Relaxed surfaces of Sr2AlF6H (Pnma)

Miller indices refer to the conventional cell with roughly a = 8.0 Å, b = 7.3 Å, c = 10.0 Å. A slab's termination, or an adsorbate's site, needn't be the most stable one. Unless it was free, the lattice is the bulk crystal's, which may come from another functional.

A (010) slab (8 Al, 48 F, 8 H and 16 Sr atoms), relaxed in r2SCAN+rVV10:
80
Lattice="7.938 0 0 0 9.9392 0 0 0 28.85" pbc="T T F"
F 1.811 1.753 7.85
F 5.78 3.217 7.85
F 5.27 5.823 7.948
F 1.301 9.085 7.948
F 3.644 0.026 8.635
F 7.613 4.943 8.635
H 2.132 6.213 8.659
H 6.101 8.695 8.659
Al 1.895 0.427 9.028
Sr 5.846 1.119 8.99
Sr 1.877 3.851 8.99
Al 5.864 4.543 9.028
Sr 0.067 7.361 9.163
Sr 4.036 7.547 9.163
F 0.223 0.789 9.634
F 4.192 4.181 9.634
F 2.563 1.668 10.227
F 6.532 3.302 10.227
F 5.976 5.932 10.283
F 2.007 8.977 10.283
F 5.546 0.824 11.373
F 1.577 4.145 11.373
F 0.777 6.688 11.386
F 4.746 8.221 11.386
F 3.01 6.137 12.351
F 6.979 8.772 12.351
Sr 3.074 2.383 12.512
Sr 7.043 2.587 12.512
Al 1.364 5.491 12.626
Al 5.333 9.418 12.626
Sr 5.449 6.077 12.663
Sr 1.48 8.832 12.663
F 3.637 0.048 12.79
H 0.99 1.233 12.804
H 4.959 3.736 12.804
F 7.606 4.922 12.79
F 5.94 0.718 13.798
F 1.971 4.251 13.798
F 1.052 6.75 13.897
F 5.021 8.159 13.897
F 2.917 1.78 14.953
F 6.886 3.189 14.953
F 5.967 5.688 15.052
F 1.998 9.221 15.052
H 2.979 6.203 16.046
H 6.948 8.706 16.046
F 0.332 5.017 16.06
F 4.301 9.891 16.06
Al 2.605 0.521 16.224
Sr 6.459 1.107 16.187
Sr 2.489 3.862 16.187
Al 6.574 4.448 16.224
Sr 0.895 7.352 16.338
Sr 4.864 7.557 16.338
F 0.959 1.167 16.499
F 4.928 3.802 16.499
F 3.192 1.718 17.464
F 7.161 3.252 17.464
F 6.361 5.794 17.477
F 2.392 9.115 17.477
F 5.931 0.962 18.567
F 1.962 4.007 18.567
F 1.406 6.637 18.623
F 5.375 8.272 18.623
F 3.746 5.759 19.216
F 7.715 9.15 19.216
Sr 3.902 2.392 19.687
Sr 7.871 2.578 19.687
Al 2.074 5.396 19.822
Al 6.043 9.513 19.822
Sr 6.061 6.088 19.86
Sr 2.092 8.82 19.86
H 1.837 1.244 20.191
H 5.806 3.726 20.191
F 0.325 4.996 20.215
F 4.295 9.913 20.215
F 6.638 0.854 20.902
F 2.669 4.116 20.902
F 2.158 6.723 21
F 6.127 8.186 21

A (001) slab (8 Al, 48 F, 8 H and 16 Sr atoms), relaxed in r2SCAN+rVV10:
80
Lattice="7.2758 0 0 0 7.938 0 0 0 35.0898" pbc="T T F"
Sr 5.457 7.405 8.049
F 0.537 7.009 8.279
F 3.101 7.009 8.279
F 1.819 4.762 8.828
H 5.457 5.273 8.753
Sr 1.819 2.403 9.172
F 4.196 1.697 9.264
F 6.718 1.697 9.264
Al 1.819 6.452 9.419
F 1.819 0.201 10.158
F 5.457 7.718 10.31
Al 5.457 1.548 10.584
F 0.59 5.99 10.753
F 3.047 5.99 10.753
F 5.457 3.222 11.046
Sr 5.457 5.536 11.176
H 1.819 2.885 11.376
F 4.175 1.229 11.868
F 6.738 1.229 11.868
Sr 1.819 0.782 12.5
Sr 1.819 4.837 12.632
F 4.19 4.947 13.281
F 6.723 4.947 13.281
F 5.457 7.082 13.753
H 1.819 6.843 13.884
Sr 5.457 1.597 13.961
F 0.584 1.915 14.376
F 3.054 1.915 14.376
Al 5.457 5.453 14.494
F 1.819 4.092 14.95
F 5.457 3.765 15.126
Al 1.819 2.41 15.613
F 4.224 5.92 15.759
F 6.689 5.92 15.759
Sr 1.819 6.227 16.213
H 5.457 1.062 16.291
F 1.819 0.796 16.394
F 0.55 2.931 16.818
F 3.088 2.931 16.818
Sr 5.457 3.132 17.457
Sr 5.457 7.101 17.632
F 0.55 6.9 18.272
F 3.088 6.9 18.272
F 1.819 4.765 18.696
H 5.457 5.031 18.799
Sr 1.819 2.258 18.877
F 4.224 1.951 19.33
F 6.689 1.951 19.33
Al 1.819 6.379 19.477
F 5.457 7.734 19.964
F 1.819 0.123 20.14
Al 5.457 1.484 20.596
F 0.584 5.884 20.714
F 3.054 5.884 20.714
Sr 5.457 5.566 21.129
H 1.819 2.874 21.206
F 5.457 3.113 21.336
F 4.19 0.978 21.809
F 6.723 0.978 21.809
Sr 1.819 0.868 22.458
Sr 1.819 4.751 22.59
F 4.175 5.198 23.222
F 6.738 5.198 23.222
H 1.819 6.854 23.714
Sr 5.457 1.567 23.914
F 5.457 7.191 24.044
F 0.59 2.021 24.337
F 3.047 2.021 24.337
Al 5.457 5.518 24.506
F 5.457 3.749 24.779
F 1.819 4.17 24.932
Al 1.819 2.483 25.671
F 4.196 5.666 25.826
F 6.718 5.666 25.826
Sr 1.819 6.372 25.918
F 1.819 0.793 26.262
H 5.457 1.304 26.337
F 0.537 3.04 26.811
F 3.101 3.04 26.811
Sr 5.457 3.436 27.04

A (010) slab (12 Al, 72 F, 12 H and 24 Sr atoms), relaxed in r2SCAN+rVV10 with the first 48 atoms held:
120
Lattice="7.938 0 0 0 9.9392 0 0 0 36.1258" pbc="T T F"
F 5.94 0.731 13.838
F 1.971 4.238 13.838
F 1.037 6.725 13.874
F 5.006 8.184 13.874
F 2.932 1.756 14.976
F 6.901 3.214 14.976
F 5.967 5.701 15.012
F 1.998 9.208 15.012
Al 2.443 0.54 16.244
Sr 6.281 1.138 16.244
F 0.81 1.258 16.244
F 4.779 3.711 16.244
Sr 2.312 3.831 16.244
Al 6.412 4.43 16.244
F 0.171 5.034 16.244
H 2.863 6.175 16.244
Sr 0.79 7.36 16.244
Sr 4.759 7.549 16.244
H 6.832 8.734 16.244
F 4.14 9.875 16.244
F 2.932 1.756 17.512
F 6.901 3.214 17.512
F 5.967 5.701 17.476
F 1.998 9.208 17.476
F 1.037 6.725 18.614
F 5.006 8.184 18.614
F 5.94 0.731 18.65
F 1.971 4.238 18.65
F 3.798 0.064 19.882
H 1.106 1.205 19.882
Sr 3.179 2.391 19.882
Sr 7.148 2.579 19.882
H 5.075 3.764 19.882
F 7.767 4.906 19.882
Al 1.526 5.509 19.882
Sr 5.626 6.108 19.882
F 3.159 6.228 19.882
F 7.128 8.681 19.882
Sr 1.657 8.801 19.882
Al 5.495 9.399 19.882
F 5.94 0.731 21.113
F 1.971 4.238 21.113
F 1.037 6.725 21.15
F 5.006 8.184 21.15
F 2.932 1.756 22.252
F 6.901 3.214 22.252
F 5.967 5.701 22.288
F 1.998 9.208 22.288
F 2 1.748 7.854
F 5.969 3.221 7.854
F 5.53 5.845 7.915
F 1.561 9.064 7.915
F 3.856 0.052 8.65
F 7.825 4.918 8.65
H 2.334 6.203 8.613
H 6.303 8.706 8.613
Al 2.097 0.415 9.024
Sr 6.05 1.127 8.996
Sr 2.081 3.843 8.996
Al 6.066 4.554 9.024
Sr 0.265 7.35 9.09
Sr 4.234 7.559 9.09
F 0.409 0.718 9.599
F 4.378 4.252 9.599
F 2.722 1.667 10.242
F 6.691 3.303 10.242
F 6.172 5.958 10.259
F 2.203 8.951 10.259
F 0.923 6.69 11.349
F 4.892 8.219 11.349
F 5.745 0.789 11.376
F 1.776 4.181 11.376
F 3.095 6.176 12.483
F 7.064 8.732 12.483
Sr 3.136 2.389 12.578
Sr 7.105 2.58 12.578
Al 1.45 5.489 12.616
Sr 5.553 6.089 12.617
Sr 1.584 8.82 12.617
Al 5.419 9.42 12.616
F 3.723 0.063 12.702
H 1.061 1.214 12.715
H 5.03 3.755 12.715
F 7.692 4.907 12.702
F 0.246 5.032 23.424
H 2.908 6.184 23.411
H 6.877 8.725 23.411
F 4.215 9.876 23.424
Al 2.519 0.519 23.509
Sr 6.354 1.119 23.509
Sr 2.385 3.85 23.509
Al 6.488 4.451 23.509
Sr 0.833 7.359 23.547
Sr 4.802 7.55 23.547
F 0.874 1.207 23.643
F 4.843 3.763 23.643
F 3.046 1.721 24.777
F 7.015 3.249 24.777
F 6.163 5.758 24.75
F 2.194 9.15 24.75
F 5.735 0.988 25.867
F 1.766 3.981 25.867
F 1.247 6.636 25.884
F 5.216 8.272 25.884
F 3.56 5.687 26.527
F 7.529 9.221 26.527
Sr 3.704 2.381 27.036
Sr 7.673 2.589 27.036
Al 1.872 5.385 27.101
Sr 5.857 6.096 27.13
Sr 1.888 8.812 27.13
Al 5.841 9.524 27.101
H 1.635 1.234 27.513
H 5.604 3.736 27.513
F 0.113 5.021 27.476
F 4.082 9.887 27.476
F 6.377 0.875 28.211
F 2.408 4.095 28.211
F 1.969 6.718 28.272
F 5.938 8.191 28.272
